Relaxed point defects in MgSiO3 (Pbcn)

Each is one defect in a periodic cell, named by the atoms that it adds and removes. Nearby atoms may have rearranged, and its site needn't be the most stable one. Unless it was free, the lattice is the bulk crystal's, which may come from another functional.

One interstitial F atom (FMg16O48Si16, charge -1), loosely relaxed in r2SCAN:
81
Lattice="0 -8.7259 -5.3179 0 8.7259 -5.3179 9.2639 0 -5.3179" pbc="T T T"
Mg 9.237 0.826 -14.576
Mg 9.149 -2.355 -14.422
O 8.161 2.289 -13.73
Si 6.518 -0.785 -13.587
O 8.135 -0.776 -13.636
O 7.876 4.276 -12.327
O 6.003 -0.276 -12.082
Mg 4.642 -2.132 -11.952
Mg 9.238 -6.538 -11.854
Mg 9.263 -0.803 -11.91
Mg 9.196 2.373 -11.935
O 3.198 -0.203 -11.679
Si 7.442 -3.599 -11.156
F 7.891 -5.31 -11.127
O 5.78 -3.613 -11.127
Si 7.305 5.108 -11.059
O 8.152 -2.141 -11.014
O 8.127 0.878 -11.002
O 5.691 2.153 -11.031
Si 6.515 0.798 -10.941
O 8.073 6.49 -10.827
O 3.494 -2.217 -10.276
O 1.059 -0.89 -10.152
Si 2.674 -0.847 -10.233
O 3.532 3.555 -10.226
O 7.853 4.116 -9.902
O 7.794 -3.839 -9.43
O 6.003 0.292 -9.431
Mg 4.671 -3.55 -9.34
Mg 9.137 -2.263 -9.271
Mg 4.623 2.1 -9.296
Mg 4.593 5.205 -9.316
Mg 9.209 0.895 -9.23
O 3.2 0.131 -9.014
O 5.722 -5.191 -8.445
Si 7.349 -5.054 -8.438
O 5.668 -2.137 -8.359
O 5.722 3.551 -8.404
Si 7.353 3.646 -8.433
O 5.665 6.606 -8.388
Si 6.495 -0.785 -8.274
O 8.109 -0.796 -8.312
O 8.127 2.265 -8.163
O 3.453 -6.557 -7.603
Si 1.907 -3.572 -7.581
O 3.523 -3.586 -7.563
Si 2.668 0.804 -7.59
O 3.456 2.19 -7.638
Si 1.876 5.132 -7.612
O 3.494 5.173 -7.559
O 1.188 -2.15 -7.533
O 1.051 0.851 -7.512
O 7.842 4.937 -7.533
O 5.978 -0.302 -6.765
Mg 4.615 -5.204 -6.676
Mg 4.632 3.512 -6.652
Mg 4.569 -2.083 -6.649
Mg 9.207 -0.918 -6.553
O 1.359 -4.591 -6.399
O 3.194 -0.16 -6.361
O 1.355 4.138 -6.401
O 5.685 -3.547 -5.768
O 8.125 0.716 -5.666
O 5.627 2.078 -5.712
Si 6.507 0.759 -5.611
O 3.419 -2.197 -4.967
O 1.203 -6.625 -4.93
Si 1.916 -5.197 -4.945
Si 2.654 -0.796 -4.921
O 1.111 2.19 -4.897
Si 1.886 3.581 -4.923
O 3.504 3.556 -4.888
O 1.043 -0.785 -4.833
O 6.003 0.284 -4.094
Mg 4.592 2.062 -3.98
O 1.366 -4.23 -3.737
O 3.218 0.16 -3.704
O 1.342 4.598 -3.735
O 1.065 -2.22 -2.277
Si 2.672 0.775 -2.256
O 1.058 0.779 -2.195

One interstitial F atom (FMg16O48Si16, charge +1), relaxed in r2SCAN:
81
Lattice="0 -8.7259 -5.3179 0 8.7259 -5.3179 9.2639 0 -5.3179" pbc="T T T"
Si 6.609 -0.847 -13.678
O 8.239 -0.8 -13.708
O 7.387 1.959 -13.563
O 8.861 2.247 -13.6
O 7.921 -4.593 -12.195
O 6.068 -0.251 -12.212
O 7.843 4.124 -12.187
Mg 4.702 -2.124 -11.974
Mg 9.203 -0.933 -11.897
O 3.29 -0.202 -11.722
Mg 9.16 2.54 -11.681
Si 6.596 0.792 -11.05
O 8.226 0.823 -11.086
O 5.819 2.188 -11.056
O 5.748 -3.589 -11.041
Si 7.356 -3.638 -10.978
Si 7.346 5.161 -10.981
O 8.159 6.528 -11.002
O 8.142 -2.252 -10.923
O 3.507 -2.248 -10.324
Si 2.754 -0.855 -10.303
O 1.139 -0.862 -10.215
O 3.594 3.533 -10.185
O 6.073 0.219 -9.572
O 7.927 4.52 -9.559
O 7.869 -4.307 -9.543
Mg 0.112 0.726 -9.423
Mg 4.623 -3.498 -9.291
Mg 4.747 2.088 -9.342
Mg 4.673 5.168 -9.274
O 3.32 0.074 -9.055
O 5.603 -5.038 -8.371
Si 6.591 -0.787 -8.366
O 8.209 -0.843 -8.405
O 8.185 2.159 -8.358
O 5.781 3.517 -8.383
Si 7.201 -5.127 -8.311
O 5.785 -2.163 -8.343
Si 7.393 3.54 -8.335
O 5.881 6.458 -8.317
O 3.483 -6.531 -7.59
Si 1.927 -3.562 -7.562
O 1.122 -2.184 -7.567
Si 2.977 0.684 -7.598
O 3.596 2.122 -7.616
Si 1.962 5.12 -7.599
O 3.534 -3.496 -7.516
F 1.327 0.657 -7.531
O 3.576 5.121 -7.541
O 6.056 -0.142 -6.934
Mg 0.059 -6.452 -6.652
Mg 4.603 -5.175 -6.628
Mg 4.673 -2.082 -6.609
Mg 4.691 3.51 -6.62
O 1.411 -4.587 -6.376
O 3.348 -0.28 -6.364
O 1.389 4.168 -6.366
O 5.74 -3.539 -5.71
Si 6.579 0.776 -5.672
O 8.2 0.825 -5.721
O 5.789 2.163 -5.609
O 1.292 -6.647 -4.986
Si 1.979 -5.207 -4.933
O 3.511 -2.229 -4.877
O 1.13 -0.829 -4.907
Si 2.748 -0.84 -4.893
O 1.181 2.178 -4.909
O 3.564 3.542 -4.899
Si 1.963 3.576 -4.912
O 6.031 0.034 -4.297
Mg 0.057 -2.324 -3.966
Mg 0.041 0.792 -3.973
Mg 4.615 2.104 -3.961
Mg 0.039 6.389 -3.981
O 1.416 -4.23 -3.727
O 3.27 0.205 -3.738
O 1.414 4.571 -3.719
O 1.193 -2.206 -2.296
Si 2.729 0.791 -2.273
O 1.115 0.773 -2.228
Mg 0.032 -0.872 -1.35

One interstitial F atom (FMg16O48Si16, charge +3), loosely relaxed in r2SCAN:
81
Lattice="0 -8.7259 -5.3179 0 8.7259 -5.3179 9.2639 0 -5.3179" pbc="T T T"
O 8.165 -0.779 -13.739
Si 6.558 -0.741 -13.69
O 8.151 2.216 -13.67
O 6.015 -0.119 -12.252
O 7.868 -4.499 -12.157
O 7.898 4.181 -12.159
Mg 4.66 -1.927 -11.972
Mg 9.238 -0.837 -11.937
Mg 9.252 2.3 -11.949
O 3.273 -0.242 -11.732
O 8.201 0.819 -11.059
O 5.864 2.256 -11.056
O 5.785 -3.39 -10.968
O 8.172 -2.113 -10.957
Si 6.596 0.839 -11.044
Si 7.334 5.189 -10.981
O 8.066 6.611 -11.011
Si 7.407 -3.491 -10.948
O 3.497 -2.238 -10.271
Si 2.698 -0.863 -10.305
O 1.098 -0.837 -10.203
O 3.586 3.514 -10.149
O 6.005 0.26 -9.59
O 7.906 -4.083 -9.48
O 7.888 4.64 -9.5
Mg 4.781 2.081 -9.402
Mg 0.026 0.85 -9.297
Mg 4.659 5.2 -9.284
Mg 9.228 6.459 -9.299
Mg 4.739 -3.373 -9.197
Mg 4.653 -6.717 -9.127
O 3.247 0.119 -9.064
O 5.747 -5.152 -8.413
O 8.161 -0.754 -8.366
O 5.755 6.612 -8.378
Si 7.372 -5.115 -8.311
Si 6.552 -0.654 -8.326
O 8.2 2.239 -8.311
O 5.758 3.519 -8.326
Si 7.396 3.612 -8.309
O 5.736 -2.014 -8.181
Si 1.951 -3.571 -7.601
O 1.165 -2.172 -7.619
Si 2.575 0.423 -7.627
O 3.366 1.985 -7.568
Si 1.968 5.17 -7.602
O 3.508 -6.549 -7.529
O 3.566 -3.549 -7.535
O 1.034 0.729 -7.539
O 3.592 5.203 -7.52
O 6.027 0.196 -6.971
Mg 0.127 -6.405 -6.651
Mg 4.653 -5.162 -6.627
Mg 4.58 -2.123 -6.553
Mg 4.838 3.937 -6.596
O 4.092 2.099 -6.452
O 1.427 -4.582 -6.404
O 3.246 -0.372 -6.407
O 1.473 4.103 -6.441
O 5.72 -3.552 -5.705
Si 6.731 0.815 -5.671
O 8.304 0.823 -5.729
F 6.223 2.388 -5.555
O 1.159 2.142 -4.96
Si 1.919 3.528 -4.953
O 1.198 -6.543 -4.895
Si 1.968 -5.146 -4.926
Si 2.705 -0.844 -4.867
O 3.584 3.431 -4.908
O 3.466 -2.236 -4.85
O 1.102 -0.805 -4.847
O 6.034 0.328 -4.267
Mg 0.008 0.84 -3.97
Mg 0.004 -2.261 -3.927
O 1.472 4.536 -3.755
O 1.439 -4.133 -3.745
O 3.292 0.22 -3.744
Si 2.725 0.782 -2.27
O 1.163 -2.182 -2.234
O 1.122 0.806 -2.226
Mg 0.029 -0.825 -1.325

One interstitial F atom (FMg16O48Si16, atomic moments summing to 0.9 μB), loosely relaxed in r2SCAN:
81
Lattice="0 -8.7259 -5.3179 0 8.7259 -5.3179 9.2639 0 -5.3179" pbc="T T T"
Mg 9.232 0.822 -14.581
Mg 9.158 -2.335 -14.457
O 8.163 2.322 -13.742
Si 6.515 -0.793 -13.588
O 8.136 -0.777 -13.622
O 7.865 4.306 -12.329
O 6.016 -0.3 -12.068
Mg 4.635 -2.125 -11.956
Mg 9.238 -6.557 -11.858
Mg 9.215 2.395 -11.928
O 3.204 -0.198 -11.691
Si 7.426 -3.711 -11.176
F 7.892 -5.362 -11.101
O 5.79 -3.617 -11.113
O 8.228 -2.231 -11.063
Si 7.291 5.129 -11.055
O 8.126 0.873 -11.011
O 5.695 2.158 -11.036
Si 6.509 0.801 -10.941
O 8.066 6.507 -10.837
O 3.494 -2.207 -10.278
Si 2.681 -0.832 -10.242
O 3.52 3.561 -10.219
O 1.065 -0.886 -10.139
O 7.846 4.141 -9.897
O 7.829 -3.834 -9.456
O 6.008 0.286 -9.434
Mg 4.637 -3.543 -9.335
Mg 4.611 2.095 -9.3
Mg 4.588 5.203 -9.316
Mg 9.239 -2.298 -9.24
Mg 9.217 0.893 -9.228
O 3.202 0.149 -9.025
O 5.715 -5.164 -8.453
Si 7.33 -5.03 -8.422
O 5.686 -2.157 -8.368
O 8.117 -0.837 -8.359
O 5.721 3.543 -8.408
Si 7.347 3.626 -8.45
O 5.682 6.587 -8.378
Si 6.499 -0.795 -8.281
O 8.124 2.254 -8.168
O 3.443 -6.54 -7.602
Si 1.886 -3.59 -7.566
O 3.497 -3.562 -7.554
Si 2.669 0.815 -7.599
O 3.445 2.203 -7.639
Si 1.894 5.131 -7.595
O 1.114 -2.175 -7.474
O 1.049 0.863 -7.518
O 7.839 4.905 -7.515
O 3.509 5.161 -7.547
O 5.986 -0.311 -6.774
Mg 4.602 -5.198 -6.667
Mg 4.618 3.499 -6.655
Mg 4.575 -2.071 -6.644
Mg 9.215 -0.913 -6.559
Mg 0.016 -0.708 -6.601
O 1.337 -4.601 -6.39
O 3.181 -0.165 -6.378
O 1.351 4.134 -6.398
O 5.674 -3.544 -5.77
O 8.122 0.705 -5.669
O 5.631 2.077 -5.707
Si 6.503 0.753 -5.613
O 3.421 -2.19 -4.958
O 1.185 -6.615 -4.914
Si 1.907 -5.192 -4.931
Si 2.661 -0.788 -4.925
O 1.105 2.2 -4.885
Si 1.883 3.589 -4.916
O 3.499 3.568 -4.88
O 1.043 -0.79 -4.842
O 6.005 0.276 -4.093
Mg 4.583 2.063 -3.983
O 1.363 -4.2 -3.735
O 3.211 0.186 -3.719
O 1.332 4.625 -3.736
Si 2.673 0.786 -2.261
O 1.1 -2.212 -2.247
O 1.058 0.774 -2.194

One interstitial F atom (FMg16O48Si16, charge +2, atomic moments summing to 0.9 μB), loosely relaxed in r2SCAN:
81
Lattice="0 -8.7259 -5.3179 0 8.7259 -5.3179 9.2639 0 -5.3179" pbc="T T T"
Si 6.62 -0.854 -13.679
O 8.251 -0.806 -13.721
O 8.876 2.042 -13.507
O 7.92 -4.562 -12.202
O 6.089 -0.231 -12.227
O 7.841 4.165 -12.206
Mg 4.686 -2.116 -11.987
Mg 9.241 -0.893 -11.919
O 3.305 -0.225 -11.74
Mg 9.122 2.638 -11.554
O 8.222 0.873 -11.1
O 5.745 -3.58 -11.046
Si 7.35 -3.551 -11.036
O 8.112 -2.16 -10.988
Si 6.591 0.775 -11.028
O 5.824 2.176 -11.049
O 8.145 6.534 -10.967
Si 7.328 5.176 -10.946
O 3.532 -2.241 -10.311
Si 2.774 -0.858 -10.311
O 1.16 -0.909 -10.232
O 3.558 3.486 -10.173
O 6.072 0.172 -9.568
O 7.94 4.464 -9.583
O 7.894 -4.118 -9.535
Mg 0.123 0.587 -9.467
Mg 4.588 -3.509 -9.298
Mg 4.734 2.072 -9.326
Mg 4.656 5.156 -9.262
O 3.311 0.113 -9.08
O 7.588 -6.501 -8.577
O 5.582 -5.059 -8.384
Si 6.601 -0.827 -8.358
O 8.217 -0.85 -8.408
O 5.772 3.52 -8.386
Si 7.14 -4.864 -8.331
O 5.842 -2.239 -8.324
O 8.167 2.144 -8.334
Si 7.382 3.528 -8.327
O 5.886 6.456 -8.328
O 3.498 -6.552 -7.603
Si 2.979 0.677 -7.595
O 3.592 2.116 -7.591
Si 1.951 5.129 -7.581
Si 1.931 -3.579 -7.543
O 3.539 -3.519 -7.503
O 1.128 -2.202 -7.547
F 1.327 0.634 -7.524
O 3.566 5.119 -7.532
O 6.05 -0.198 -6.92
Mg 0.039 -6.461 -6.647
Mg 4.573 -5.211 -6.614
Mg 4.666 -2.1 -6.6
Mg 4.693 3.509 -6.619
O 1.408 -4.626 -6.37
O 3.35 -0.314 -6.382
O 1.378 4.172 -6.344
O 5.729 -3.567 -5.701
Si 6.582 0.759 -5.686
O 8.204 0.783 -5.738
O 5.806 2.154 -5.635
O 1.16 -6.609 -4.88
Si 1.946 -5.201 -4.901
O 3.498 -2.251 -4.875
Si 2.745 -0.856 -4.903
O 1.128 -0.822 -4.91
O 1.187 2.182 -4.875
O 3.578 3.535 -4.896
Si 1.979 3.572 -4.895
O 6.053 0.088 -4.261
Mg 0.054 -2.309 -3.994
Mg 0.049 0.79 -3.955
Mg 4.61 2.048 -3.988
Mg 0.069 6.346 -3.97
O 3.272 0.195 -3.755
O 1.395 -4.219 -3.709
O 1.425 4.573 -3.709
O 1.183 -2.202 -2.296
Si 2.739 0.775 -2.286
O 1.126 0.777 -2.2
Mg 0.03 -0.891 -1.358
